Relaxed structures: Mg3Ta on amorphous HfO2

The learned potential PET-MAD made the oxide and the electrode by melting and quenching. DFT then relaxed the atoms toward forces of 0.1 eV/Å.

A periodic stack of oxide and electrode (Hf42Mg41O84Ta14), relaxed in r2SCAN:
181
Lattice="10.5 0 0 0 10.5 0 0 0 26.5789" pbc="T T T"
O 8.805 3.241 0.11
Hf 3.817 5.879 0.159
Hf 5.375 0.278 0.305
O 1.151 2.364 0.865
O 6.94 9.252 0.895
Hf 6.863 7.162 1.102
O 0.044 7.923 1.089
O 2.812 7.041 1.523
O 1.802 10.194 1.541
O 3.311 4.422 1.629
O 0.458 4.795 1.552
O 5.357 5.989 1.637
O 8.926 0.939 1.667
O 4.536 9.583 1.684
Hf 10.302 9.832 1.96
O 5.986 1.239 2.051
O 8.537 6.63 2.37
Hf 1.789 3.443 2.476
Hf 0.004 6.46 2.505
Hf 2.963 8.867 2.577
Hf 6.768 9.86 2.925
O 8.73 9.127 3.075
Hf 4.089 5.566 3.198
O 6.436 7.842 3.176
O 2.912 1.937 3.308
O 0.922 8.087 3.438
O 0.143 0.517 3.596
Hf 9.021 1.82 3.598
Hf 4.898 1.914 3.581
O 5.323 3.906 3.582
O 0.304 3.115 3.882
O 2.263 5.001 3.942
O 3.892 7.545 3.905
O 8.08 3.539 4.21
O 5.133 10.443 4.172
O 7.556 0.764 4.318
Hf 8.377 7.572 4.389
O 2.453 9.91 4.38
O 9.851 6.003 4.519
Hf 1.545 1.287 4.885
O 7.02 6.248 5.225
Hf 5.402 7.585 5.22
O 4.584 5.56 5.347
O 7.051 8.907 5.268
Hf 6.404 4.258 5.391
Hf 1.26 8.566 5.39
Hf 9.647 4.167 5.503
O 5.57 2.197 5.568
O 9.869 1.815 5.72
O 9.74 8.726 5.703
O 2.61 2.801 5.808
Hf 6.065 0.107 6.001
Hf 2.525 4.91 6.046
O 2.05 6.972 6.292
O 1.143 10.425 6.427
O 4.907 8.914 6.618
Hf 9.505 0.068 6.726
O 8.039 4.178 6.719
O 0.689 4.415 6.746
Mg 4.133 2.41 7.083
O 7.623 0.444 7.205
Mg 1.824 0.232 8.32
Mg 2.235 7.136 8.332
Mg 1.128 3.479 8.515
Mg 7.301 4.192 8.58
Mg 4.644 9.148 8.569
Mg 7.118 0.372 9.135
Mg 4.046 4.674 9.068
Mg 10.286 8.675 9.568
Mg 9.925 1.208 9.728
Mg 4.114 1.637 9.92
Mg 7.239 7.664 9.995
Mg 2.631 9.17 10.733
Mg 1.496 5.581 10.802
Mg 9.193 3.979 11.124
Mg 4.286 6.922 11.202
Ta 5.47 9.802 11.332
Mg 1.455 2.412 11.395
Mg 6.368 5.034 11.551
Mg 8.42 9.988 11.676
Mg 6.599 2.112 11.801
Mg 9.679 6.968 12.212
Ta 3.489 4.022 12.524
Mg 0.968 10.122 12.704
Ta 3.862 1.009 12.777
Ta 6.868 7.837 12.931
Mg 9.543 1.775 13.411
Ta 0.604 4.551 13.426
Ta 1.962 7.044 13.392
Ta 4.092 8.878 13.596
Ta 6.401 10.414 13.802
Ta 4.895 6.107 13.965
Mg 7.933 5.316 14.173
Ta 2.163 2.272 14.358
Mg 9.095 9.13 14.416
Mg 5.189 3.024 14.618
Ta 2.657 4.92 15.102
Ta 0.016 6.563 15.2
Mg 1.467 9.42 15.399
Mg 7.882 2.716 15.609
Ta 6.525 7.85 15.587
Mg 4.148 0.347 15.816
Mg 0.246 3.599 16.236
Mg 3.486 7.509 16.289
Ta 5.565 5.384 16.447
Mg 7.171 10.488 16.632
Mg 8.375 5.527 17.091
Mg 3.432 3.22 17.228
Mg 9.472 8.478 17.274
Mg 1.651 1.064 17.84
Mg 6.462 3.097 17.962
Mg 0.845 5.982 18.024
Mg 9.265 1.465 18.136
Mg 6.516 7.586 18.654
Mg 4.165 5.81 18.909
O 5.888 1.86 19.488
O 8.577 0.442 19.807
O 0.339 5.392 20.033
O 6.219 9.104 20.038
Hf 4.352 2.968 20.124
O 7.802 6.886 20.316
Hf 1.325 3.611 20.44
O 3.159 4.743 20.4
O 5.086 6.77 20.482
Hf 6.738 0.429 20.594
Hf 10.334 0.232 20.731
O 2.85 2.163 21.128
O 10.435 2.25 21.055
Hf 9.421 6.22 21.235
O 1.764 10.108 21.194
O 5.496 4.144 21.424
O 10.054 8.637 21.404
Hf 6.515 7.836 21.594
O 8.798 4.412 21.91
O 7.422 1.774 22.017
Hf 4.193 5.741 21.974
O 5.103 0.653 22.079
Hf 1.46 8.337 22.242
O 2.404 6.569 22.296
Hf 3.172 0.578 22.387
O 7.248 9.675 22.427
Hf 7.047 3.65 22.528
O 1.153 3.821 22.531
O 9.888 0.508 22.729
O 8.13 7.242 22.897
O 0.036 6.508 22.981
O 3.216 9.126 22.989
Hf 10.025 2.59 23.105
O 5.154 7.251 23.098
Hf 9.096 9.138 23.425
O 3.576 4.549 23.525
Hf 6.648 0.822 23.801
Hf 1.568 5.333 23.862
O 0.666 8.963 23.903
O 5.644 2.686 23.975
O 2.704 1.451 24.127
O 7.191 4.935 24.073
O 8.175 2.513 24.193
O 10.044 4.323 24.37
Hf 8.89 6.134 24.552
Hf 4.172 8.347 24.646
O 8.22 10.411 24.734
Hf 3.844 3.056 24.892
O 5.316 10.063 24.885
O 0.179 1.945 25.126
O 2.696 6.868 25.112
O 9.254 8.01 25.148
O 2.205 4.165 25.587
Hf 7.024 3.786 25.712
O 0.338 6.07 25.655
O 2.565 9.37 25.72
Hf 0.807 8.085 25.807
O 6.794 1.58 26.061
O 5.059 4.228 26.086
O 5.178 7.324 26.105
Hf 1.833 0.739 26.191
Hf 8.925 1.207 26.152
Hf 0.225 3.888 26.298
O 7.755 5.784 26.332
O 10.438 10.222 26.434
O 3.774 1.507 26.473

A periodic stack of oxide and electrode (Hf42Mg41O84Ta14), relaxed in r2SCAN:
181
Lattice="10.5 0 0 0 10.5 0 0 0 25.9513" pbc="T T T"
O 0.735 1.16 0.009
O 9.326 7.966 0.271
Hf 7.546 0.238 0.413
Hf 5.189 3.175 0.359
O 4.332 1.382 0.725
O 7.051 2.181 0.729
O 1.011 5.738 0.792
Hf 2.296 7.543 0.891
O 3.672 9.105 0.887
Hf 5.427 8.335 1.44
O 3.498 3.598 1.536
O 9.198 10.429 1.504
O 4.008 6.687 1.645
O 6.94 6.812 1.656
O 2.142 0.604 1.92
Hf 0.219 1.353 1.972
O 9.508 3.164 1.968
O 6.361 10.165 1.992
O 5.836 4.018 2.106
O 1.111 8.506 2.128
Hf 9.677 8.339 2.305
Hf 0.252 4.816 2.525
O 9.492 6.339 2.614
Hf 7.582 3.056 2.656
Hf 3.442 1.88 2.751
Hf 3.911 5.07 2.847
O 1.35 2.884 3.004
O 1.985 5.683 3.347
O 5.578 8.236 3.464
Hf 6.869 6.571 3.709
O 8.095 8.551 3.706
O 10.432 0.452 3.795
O 7.804 1.448 3.786
O 4.976 1.064 3.927
O 7.776 4.624 3.901
Hf 6.428 10.084 4.043
O 3.656 3.519 4.234
O 5.142 5.679 4.323
O 0.072 8.173 4.355
O 2.522 1.103 4.495
O 0.011 4.506 4.674
Hf 1.415 9.797 4.824
O 2.565 8.07 5.015
Hf 1.678 3.135 5.129
Hf 1.267 6.513 5.186
Hf 9.229 1.129 5.402
O 7.612 6.758 5.557
Hf 8.978 8.327 5.635
O 5.172 9.623 5.714
O 7.825 10.114 5.738
Hf 4.112 0.917 5.925
Hf 8.62 4.813 5.863
O 0.529 1.885 6.139
Hf 4.53 4.53 6.116
O 2.251 4.937 6.075
O 8.496 2.812 6.163
O 10.015 6.563 6.247
O 10.39 9.896 6.217
O 6.527 4.505 6.467
O 2.593 10.147 6.516
O 3.326 2.683 6.604
Hf 3.872 8.229 6.809
O 4.573 6.358 6.956
Mg 6.511 9.969 7.331
Mg 6.811 2.72 7.44
Mg 1.1 0.464 7.61
Mg 6.58 6.338 7.827
Mg 1.67 5.147 8.068
Mg 9.731 6.992 8.25
Mg 3.554 2.847 8.646
Mg 8.888 4.429 9.196
Mg 1.936 7.84 9.244
Ta 4.843 8.639 9.486
Ta 4.25 5.695 9.566
Ta 5.435 0.969 9.689
Mg 7.76 8.859 9.78
Mg 8.22 1.543 9.937
Mg 0.787 2.424 9.967
Mg 10.453 9.956 10.09
Ta 6.045 3.715 10.396
Ta 2.947 10.452 10.523
Ta 6.204 6.55 11.142
Mg 1.693 5.044 11.185
Mg 9.632 6.625 11.219
Ta 3.651 2.312 11.616
Ta 3.527 7.503 11.603
Ta 5.719 9.699 11.812
Mg 9.016 3.579 12.005
Mg 8.635 0.239 12.544
Ta 4.35 4.794 12.529
Mg 0.984 8.812 12.511
Mg 1.055 1.236 12.554
Ta 6.152 2.029 12.64
Mg 7.973 7.97 13.152
Ta 3.584 10.11 13.388
Ta 5.125 7.484 13.707
Mg 6.901 4.817 13.777
Mg 2.151 6.486 13.883
Mg 1.531 3.689 14.126
Mg 9.775 5.656 14.245
Ta 4.029 2.296 14.374
Mg 6.313 10.298 14.634
Mg 8.823 2.332 14.669
Mg 1.463 0.642 15.287
Mg 10.297 8.497 15.263
Mg 4.337 5.199 15.566
Mg 7.243 7.213 15.892
Mg 3.155 8.181 15.898
Mg 6.259 2.585 16.375
Mg 4.068 0.296 16.595
Mg 1.098 6.02 16.817
Mg 2.707 2.978 17.134
Mg 8.761 4.411 17.12
Mg 8.326 10.011 17.119
Mg 1.043 9.452 17.845
Mg 6.523 6.021 18.629
Mg 9.456 7.386 18.718
O 7.455 10.296 18.875
O 2.293 2.616 19.058
Mg 3.486 8.18 19.1
O 9.487 2.913 19.162
O 5.457 7.636 19.472
Hf 7.927 1.617 19.699
O 5.597 1.971 19.761
Hf 3.59 1.228 19.864
O 5.596 4.935 20.067
O 7.873 6.585 20.113
Hf 9.003 4.691 20.167
Hf 6.178 9.459 20.178
O 4.283 9.863 20.227
Hf 0.675 2.349 20.264
O 0.504 4.568 20.418
O 3.177 6.542 20.37
O 1.731 0.518 20.487
O 9.636 0.916 20.747
O 10.181 7.432 20.76
O 7.68 3.306 20.947
Hf 0.337 9.606 21.142
Hf 1.378 6.281 21.16
Hf 5.043 6.504 21.172
Hf 5.578 3.343 21.264
O 7.019 0.498 21.354
O 3.777 2.323 21.595
O 1.877 8.336 21.729
O 6.417 8.321 21.892
Hf 8.381 7.284 21.969
O 1.065 2.536 22.222
O 9.072 5.362 22.241
O 4.276 4.693 22.344
O 9.154 9.175 22.333
O 6.514 5.743 22.734
O 1.788 5.285 22.831
O 4.289 7.368 22.986
Hf 7.672 1.145 23.09
Hf 2.746 3.317 23.139
O 6.472 2.807 23.152
O 0.733 10.216 23.264
O 9.051 2.633 23.555
Hf 7.91 4.334 23.573
Hf 2.451 8.277 23.64
O 0.353 7.32 23.687
Hf 0.37 1.669 24.044
O 7.963 7.796 23.993
Hf 5.76 8.787 23.966
Hf 4.815 5.619 24.147
O 2.579 1.568 24.231
O 6.424 0.214 24.264
O 3.893 9.586 24.263
Hf 9.876 8.951 24.371
O 1.019 3.594 24.582
O 8.962 0.325 24.661
Hf 0.712 5.515 24.717
O 3.986 3.915 24.81
O 2.686 6.632 24.935
O 9.086 5.349 24.992
O 6.508 4.778 25.191
O 5.541 7.161 25.258
O 1.497 8.99 25.403
Hf 7.689 6.742 25.732
Hf 2.753 0.287 25.822
O 6.79 8.921 25.89

A periodic stack of oxide and electrode (Hf42Mg41O84Ta14), relaxed in r2SCAN:
181
Lattice="10.5 0 0 0 10.5 0 0 0 26.479" pbc="T T T"
O 1.083 0.392 0.136
O 6.359 0.75 0.051
Hf 1.112 3.961 0.447
O 7.765 2.788 0.808
Hf 6.024 9.422 0.82
O 6.989 5.324 1.223
O 9.531 5.945 1.19
O 4.751 2.598 1.275
O 1.709 5.807 1.334
O 10.213 2.909 1.431
Hf 10.13 0.561 1.536
O 7.404 7.844 1.549
O 3.97 10.449 1.514
O 2.271 8.432 1.569
O 4.244 6.289 1.684
O 9.945 9.038 1.753
Hf 6.477 1.72 1.971
O 2.451 3.484 1.972
Hf 8.564 4.198 2.131
Hf 0.371 7.294 2.106
O 7.465 10.419 2.058
O 1.434 0.683 2.587
O 5.38 8.609 2.612
Hf 3.369 1.701 2.685
Hf 6.092 6.602 2.658
Hf 3.054 5.139 3.137
Hf 3.501 8.516 3.161
O 7.743 2.577 3.362
Hf 8.265 9.093 3.378
O 5.186 1.241 3.538
O 1.905 7.109 3.65
O 9.611 0.267 3.665
O 9.721 4.795 3.727
O 7.069 5.052 3.679
O 9.792 7.529 3.893
O 4.405 3.84 3.952
O 4.45 6.687 4.165
O 7.262 7.532 4.182
O 3.294 10.062 4.349
O 2.444 2.045 4.473
Hf 1.075 0.509 4.563
O 1.844 4.683 4.705
O 7.287 10.307 4.77
Hf 8.483 6.062 4.905
Hf 8.355 1.534 5.08
O 10.354 1.994 5.295
Hf 6.201 4.013 5.268
Hf 5.149 0.277 5.409
Hf 1.075 7.357 5.517
O 0.853 9.274 5.49
Hf 0.087 3.998 5.615
O 8.408 3.864 5.746
O 6.405 2.068 5.806
Hf 3.118 3.299 5.947
O 6.805 5.865 6.227
O 10.151 6.028 6.157
O 5.146 8.852 6.152
O 4.573 4.681 6.341
Hf 4.816 6.854 6.309
O 2.773 7.046 6.493
O 3.908 1.494 6.564
O 1.473 3.526 6.963
Mg 6.808 1.814 7.847
Mg 7.409 5.208 8.117
Mg 5.575 9.233 8.167
Mg 9.166 0.255 8.263
Mg 2.591 7.209 8.547
Mg 3.84 1.27 8.637
Mg 10.228 6.036 9.469
Mg 7.917 8.2 9.716
Mg 5.132 6.656 9.819
Mg 0.523 9.039 9.832
Mg 5.636 3.484 9.95
Mg 2.674 4.334 10.231
Mg 8.525 2.715 10.555
Mg 6.308 0.401 10.754
Mg 3.824 9.162 10.784
Ta 7.585 5.558 10.995
Mg 0.922 1.599 11.223
Ta 1.834 6.839 11.484
Mg 3.87 2.158 11.976
Mg 10.469 4.611 12.03
Ta 9.546 7.39 12.053
Mg 8.796 10.256 12.325
Ta 5.13 5.093 12.351
Ta 6.558 7.657 12.393
Mg 1.598 9.521 12.627
Ta 6.61 2.861 12.991
Ta 3.806 7.376 13.305
Mg 2.472 4.435 13.529
Mg 4.782 10.385 13.549
Ta 8.046 5.258 13.592
Mg 9.544 2.253 13.744
Ta 0.883 7.112 14.049
Mg 2.015 1.349 14.507
Mg 8.415 7.884 14.696
Mg 7.345 0.613 14.941
Ta 4.81 2.898 15.002
Ta 5.685 5.504 14.956
Ta 0.036 9.658 15.007
Ta 2.587 8.889 15.418
Mg 10.376 4.629 15.483
Mg 5.655 8.427 15.527
Ta 7.417 3.526 15.772
Mg 2.905 5.88 16.002
Mg 9.774 1.532 16.582
Mg 4.429 0.546 16.77
Mg 0.255 7.357 16.95
Mg 2.152 2.906 17.068
Mg 7.772 6.142 17.057
Mg 8.345 9.367 17.183
Mg 5.134 4.097 17.691
Mg 1.268 10.099 17.822
Mg 3.833 8.131 17.928
Mg 9.653 3.911 18.292
Mg 7.26 1.768 18.356
O 4.726 4.344 19.66
Mg 9.28 10.147 19.744
O 4.241 7.831 19.821
O 0.851 9.922 19.925
O 1.299 6.233 20.077
O 6.987 2.553 20.278
O 9.594 4.399 20.287
O 6.796 6.228 20.287
Hf 4.722 6.089 20.713
O 2.482 2.813 20.842
Hf 1.124 4.38 20.759
Hf 0.76 7.98 20.752
O 9.236 8.358 20.797
Hf 7.72 4.396 20.865
Hf 1.058 1.162 21.067
O 6.477 9.665 21.077
O 9.426 0.907 21.323
Hf 4.401 3.189 21.342
Hf 4.378 9.27 21.303
O 3.147 0.342 21.379
Hf 7.425 7.879 21.369
O 3.224 5.098 21.819
Hf 7.436 1.263 21.857
O 2.442 8.398 21.904
O 5.734 4.642 22.097
O 5.313 1.593 22.22
O 5.288 7.414 22.198
O 8.23 5.723 22.535
O 7.818 3.124 22.658
O 0.757 4.548 22.744
O 0.274 7.227 22.748
O 1.478 1.549 23.024
O 7.402 8.346 23.303
O 4.657 9.645 23.327
Hf 3.565 0.96 23.36
O 3.702 3.118 23.572
O 7.698 0.55 23.825
Hf 6.858 4.625 23.818
Hf 2.551 4.824 23.8
Hf 1.615 8.331 23.786
Hf 9.889 5.74 23.872
O 10.449 9.766 23.921
O 3.222 6.794 24.199
Hf 5.494 7.998 24.186
O 2.353 10.096 24.389
Hf 8.641 9.347 24.605
Hf 0.55 1.157 24.759
O 9.664 2.504 24.915
O 6.165 6.201 24.93
O 6.141 3.126 24.998
O 8.44 4.938 25.113
O 9.313 7.399 25.087
O 0.955 5.28 25.186
O 3.96 0.982 25.421
Hf 7.821 1.886 25.442
O 1.933 2.689 25.644
O 6.962 8.573 25.702
Hf 4.282 2.874 25.83
O 3.471 4.772 25.796
O 1.699 8.063 25.797
O 9.067 0.272 26.132
O 4.429 8.401 26.113
Hf 7.861 6.582 26.342
Hf 3.079 6.687 26.447
Hf 2.78 9.836 26.435

A periodic stack of oxide and electrode (Hf42Mg41O84Ta14), relaxed in r2SCAN:
181
Lattice="10.5 0 0 0 10.5 0 0 0 26.4188" pbc="T T T"
O 9.714 0.741 0.239
O 5.036 0.998 0.208
O 9.188 8.784 0.224
Hf 5.845 4.964 0.299
Hf 3.372 2.316 0.422
Hf 3.637 7.562 0.455
O 1.419 1.889 0.669
Hf 7.565 7.606 0.744
O 7.371 0.201 1.14
O 9.116 3.318 1.138
O 9.434 6.401 1.105
O 5.598 8.293 1.212
O 1.872 6.824 1.289
O 3.256 9.403 1.334
O 4.337 6.004 1.597
Hf 7.363 2.28 1.83
O 7.017 5.859 1.842
Hf 5.244 10.248 1.812
O 0.846 9.943 1.95
O 2.889 3.624 1.993
O 5.686 3.565 1.951
Hf 9.308 9.94 2.139
O 3.635 1.253 2.327
Hf 9.076 5.005 2.498
O 8.028 8.398 2.614
Hf 2.538 5.45 2.756
O 6.076 1.269 3.127
O 0.431 4.449 3.104
O 8.842 1.04 3.172
Hf 2.412 10.403 3.244
O 7.953 3.486 3.315
Hf 5.5 5.738 3.376
Hf 4.284 3.033 3.511
O 4.601 9.7 3.736
O 1.349 1.373 4.074
O 3.658 6.604 4.093
O 8.402 5.811 4.24
O 9.85 9.271 4.159
Hf 0.831 3.204 4.606
O 2.695 4.149 4.637
O 1.162 6.769 4.567
Hf 7.997 7.889 4.569
O 5.761 4.196 4.664
O 6.06 7.366 4.674
O 2.359 9.183 4.914
Hf 5.705 0.571 5.093
O 4.213 1.789 5.109
Hf 9.069 0.615 5.187
O 7.499 9.793 5.17
O 9.555 2.631 5.347
Hf 7.641 3.674 5.304
Hf 4.283 8.241 5.273
Hf 0.559 8.502 5.659
O 7.237 1.768 5.771
Hf 2.278 5.827 5.862
O 9.196 7.524 6.16
O 0.703 4.529 6.291
O 4.978 9.731 6.444
O 10.486 10.311 6.52
O 3.79 6.89 6.702
O 8.11 4.669 6.993
Hf 9.768 5.781 7.029
O 1.019 7.088 7.156
Mg 0.984 0.112 8.37
Mg 4.993 9.987 8.389
Mg 4.356 6.456 8.552
Mg 7.152 7.428 8.881
Mg 7.551 4.432 9.039
Mg 0.693 7.571 9.211
Mg 4.534 3.429 9.532
Mg 8.812 9.669 9.745
Mg 9.563 2.054 10.051
Mg 10.461 4.952 10.282
Ta 3.191 8.465 10.293
Mg 1.885 2.464 10.704
Mg 6.75 1.435 10.969
Ta 2.836 5.651 11.009
Ta 5.861 8.978 10.955
Ta 3.993 0.385 11.101
Ta 1.049 9.926 11.225
Ta 5.34 6.22 11.449
Mg 8.602 7.064 11.403
Mg 8.072 4.185 12.155
Ta 1.15 7.232 12.205
Mg 4.698 3.217 12.398
Mg 8.432 9.826 12.532
Mg 10.02 1.692 12.836
Mg 0.891 4.342 13.006
Ta 3.469 8.505 12.982
Mg 2.467 1.262 13.386
Ta 6.445 7.731 13.454
Ta 5.301 10.449 13.595
Ta 3.685 5.776 13.773
Mg 0.469 9.434 14.127
Mg 7.234 2.076 14.225
Mg 9.281 6.795 14.323
Ta 6.263 5.187 14.366
Mg 4.223 2.9 15.219
Mg 9.161 3.986 15.321
Mg 7.871 9.58 15.436
Ta 4.907 8.214 15.516
Mg 0.426 1.509 15.608
Mg 2.03 7.338 15.582
Mg 1.743 4.353 15.767
Mg 2.893 10.285 15.846
Ta 4.48 5.635 16.516
Mg 5.569 0.582 16.566
Mg 7.26 6.769 16.597
Mg 6.584 3.569 16.756
Mg 8.518 1.38 17.458
Mg 10.148 8.555 17.559
Mg 3.906 8.201 18.189
Mg 0.684 2.927 18.292
Mg 9.43 5.371 18.351
Mg 2.035 5.643 18.426
Mg 6.929 9.291 18.551
Mg 3.36 1.66 18.671
O 9.574 1.883 19.122
Mg 6.051 4.743 19.271
O 0.426 9.143 19.489
O 8.21 4.661 19.907
Hf 0.27 0.506 20.112
O 3.873 8.442 20.285
O 1.963 6.184 20.426
O 4.168 1.151 20.503
Hf 8.214 2.726 20.505
O 6.194 3.129 20.518
O 6.456 9.635 20.506
O 6.014 6.103 20.746
Hf 0.332 7.457 20.705
O 3.666 4.478 20.923
Hf 4.05 6.467 20.9
O 8.806 7.891 20.963
O 8.991 0.357 21.132
Hf 1.418 4.208 21.201
Hf 4.605 9.936 21.366
Hf 7.933 6.056 21.489
O 10.132 3.023 21.63
Hf 4.595 2.847 21.68
O 10.077 5.721 21.666
O 0.918 0.666 22.011
Hf 7.753 9.306 22.006
O 2.528 2.736 22.124
O 1.187 8.083 22.314
O 7.731 2.098 22.428
O 7.219 7.435 22.839
Hf 9.692 1.365 22.933
O 4.029 6.932 22.905
O 5.845 9.527 23.033
O 3.172 9.858 22.975
O 7.999 4.811 23.101
O 1.553 4.912 23.14
O 4.53 1.431 23.261
O 5.187 3.97 23.422
Hf 2.334 1.284 23.484
O 8.804 10.117 23.637
Hf 10.051 4.997 23.696
Hf 2.459 8.09 23.777
Hf 7.045 3.168 24.047
Hf 5.87 7.481 24.316
O 9.286 2.946 24.387
Hf 3.343 4.737 24.398
O 9.929 6.771 24.409
O 0.547 1.062 24.561
Hf 5.003 0.092 24.71
O 6.844 1.162 24.761
O 2.411 2.967 24.835
O 4.211 8.626 25.082
O 2.347 6.459 25.16
O 2.977 0.527 25.4
O 4.728 6.137 25.364
O 1.307 8.676 25.437
O 6.762 8.966 25.44
O 7.084 6.379 25.642
Hf 8.184 10.359 25.559
O 0.306 4.737 25.726
O 6.984 3.475 26.036
Hf 10.411 2.809 26.141
O 4.221 3.92 26.066
Hf 0.388 6.813 26.156
Hf 1.226 10.444 26.379

A periodic stack of oxide and electrode (Hf42Mg41O84Ta14), relaxed in r2SCAN:
181
Lattice="10.5 0 0 0 10.5 0 0 0 26.5795" pbc="T T T"
Hf 6.65 7.283 0.007
Hf 5.544 4.26 0.106
O 7.381 5.403 0.131
Hf 0.801 1.332 0.171
Hf 10.152 8.318 0.549
O 9.4 1.581 0.797
Hf 7.469 0.814 0.897
O 5.49 1.352 0.851
O 0.923 9.958 0.971
O 9.195 4.229 1.233
O 8.74 9.468 1.405
O 1.582 5.057 1.696
O 1.197 7.558 1.665
O 3.728 9.772 1.744
O 6.653 7.18 1.963
O 5.906 4.327 2.106
O 9.316 6.939 2.066
O 1.05 2.233 2.167
Hf 7.796 5.402 2.294
O 6.569 9.951 2.251
O 7.524 2.217 2.43
Hf 9.504 2.718 2.59
Hf 2.068 9.082 2.689
Hf 7.849 8.488 3.04
Hf 0.514 5.94 3.056
O 4.029 1.503 3.244
Hf 5.051 10.249 3.461
Hf 5.753 2.841 3.575
O 9.297 4.639 3.599
O 1.347 0.111 3.771
Hf 2.237 2.33 3.856
O 7.758 6.588 4.067
O 1.301 7.525 4.15
O 3.684 8.865 4.125
O 1.335 4.187 4.212
O 9.259 1.831 4.418
O 6.283 8.793 4.53
O 9.025 9.263 4.526
O 6.26 1.164 4.688
O 4.036 3.439 4.721
O 6.985 3.883 4.772
Hf 10.311 0.269 5.131
O 1.213 2.012 5.598
Hf 8.299 5.491 5.585
Hf 4.62 7.743 5.61
O 10.357 5.873 5.684
O 5.244 5.893 5.913
Hf 7.642 2.133 6.081
Hf 0.994 7.553 6.145
Hf 0.721 3.941 6.177
Hf 7.537 9.099 6.281
O 9.065 3.707 6.532
Hf 4.474 4.173 6.514
O 0.658 9.451 6.473
O 8.734 0.373 6.575
O 2.884 7.416 6.608
O 8.181 7.255 6.745
O 2.462 4.624 6.844
O 5.525 8.795 6.926
O 6.071 3.064 7.056
Mg 2.782 6.151 8.28
Mg 0.748 10.076 8.366
Mg 5.226 9.822 8.572
Ta 8.055 0.332 8.715
Mg 3.123 1.72 8.725
Mg 8.737 3.588 8.675
Ta 6.206 2.231 8.916
Mg 8.519 7.669 8.853
Mg 0.561 4.957 9.946
Mg 0.098 1.979 10.031
Mg 4.129 4.097 10.2
Mg 5.61 6.868 10.314
Mg 1.193 7.768 10.379
Ta 9.639 9.825 10.772
Ta 6.915 9.383 10.942
Mg 1.952 0.097 11.032
Mg 6.958 4.35 11.147
Mg 4.776 1.084 11.233
Ta 7.772 1.467 11.569
Mg 8.897 7.021 11.883
Mg 3.963 8.777 11.918
Mg 9.584 3.826 12.238
Mg 2.084 3.175 12.27
Mg 4.131 5.787 12.949
Mg 1.088 6.053 12.856
Ta 10.387 1.095 12.967
Ta 0.599 8.919 13.174
Mg 5.364 2.982 13.333
Ta 6.358 7.86 13.333
Ta 8.456 9.548 13.35
Ta 6.086 0.105 13.849
Mg 2.948 0.695 13.769
Mg 7.459 5.217 14.087
Ta 8.139 2.065 14.225
Mg 3.93 8.603 14.742
Mg 10.224 4.428 15.035
Mg 2.961 3.684 15.235
Ta 9.351 7.648 15.213
Mg 1.929 6.581 15.618
Mg 0.746 1.726 15.677
Mg 4.989 5.989 15.77
Ta 8.917 10.338 15.811
Ta 6.756 8.336 16.089
Mg 1.236 9.35 16.125
Mg 5.998 2.681 16.208
Mg 3.796 0.671 16.69
Mg 7.698 5.586 17.02
Mg 8.857 2.722 17.149
Mg 4.106 8.365 17.672
Mg 0.162 5.669 17.778
Mg 8.87 8.464 17.978
Mg 6.714 0.221 18.08
Mg 10.335 0.506 18.253
Mg 1.753 3.063 18.257
O 6.931 5.314 18.9
Hf 6.358 7.181 19.291
Mg 2.58 6.268 19.408
O 4.407 7.1 19.653
O 0.363 6.381 19.778
O 0.5 9.973 19.768
O 2.466 1.917 19.887
O 8.829 8.401 20.051
O 6.819 0.57 20.158
Hf 6.874 3.996 20.401
Hf 2.282 0.046 20.488
O 4.937 3.091 20.498
O 2.346 8.346 20.574
O 8.819 3.887 20.669
Hf 0.28 8.181 20.689
Hf 0.06 4.626 20.896
O 6.252 8.392 20.954
O 4.203 10.197 21.067
O 2.526 5.261 21.15
Hf 2.964 3.271 21.303
Hf 7.873 9.711 21.287
Hf 5.48 1.316 21.488
O 6.594 5.601 21.473
Hf 4.282 8.212 21.559
O 0.837 2.996 21.841
O 9.26 0.519 21.955
O 1.544 0.264 22.366
O 6.685 2.869 22.375
O 3.808 1.95 22.598
O 0.218 5.811 22.681
O 0.134 8.374 22.655
O 6.721 0.298 22.846
Hf 10.396 1.615 23.01
O 4.402 6.255 23.015
O 8.142 8.435 23.046
Hf 2.242 5.89 23.077
O 2.698 7.96 23.103
Hf 6.302 5.404 23.386
O 4.998 8.92 23.372
O 2.617 3.976 23.505
Hf 9.512 7.114 24.045
Hf 1.466 9.418 23.977
O 8.245 5.373 24.105
O 9.007 2.634 24.159
Hf 6.997 2.032 24.281
Hf 6.792 9.268 24.258
O 5.492 3.841 24.506
O 6.274 7.116 24.471
Hf 3.696 2.639 24.598
O 0.489 0.638 24.747
O 5.097 1.201 24.822
Hf 4.143 7.592 24.767
O 2.509 6.292 25.092
O 0.288 8.329 25.179
O 3.016 9.26 25.319
O 7.545 0.33 25.417
Hf 9.051 4.145 25.736
O 10.322 5.81 25.702
O 8.377 7.938 25.727
O 0.571 3.312 25.933
O 2.761 1.415 26.015
O 5.534 8.967 26.024
O 7.236 2.963 26.114
O 3.548 3.882 26.3
Hf 1.689 4.931 26.363
O 4.913 6.2 26.354
Hf 4.241 0.093 26.498
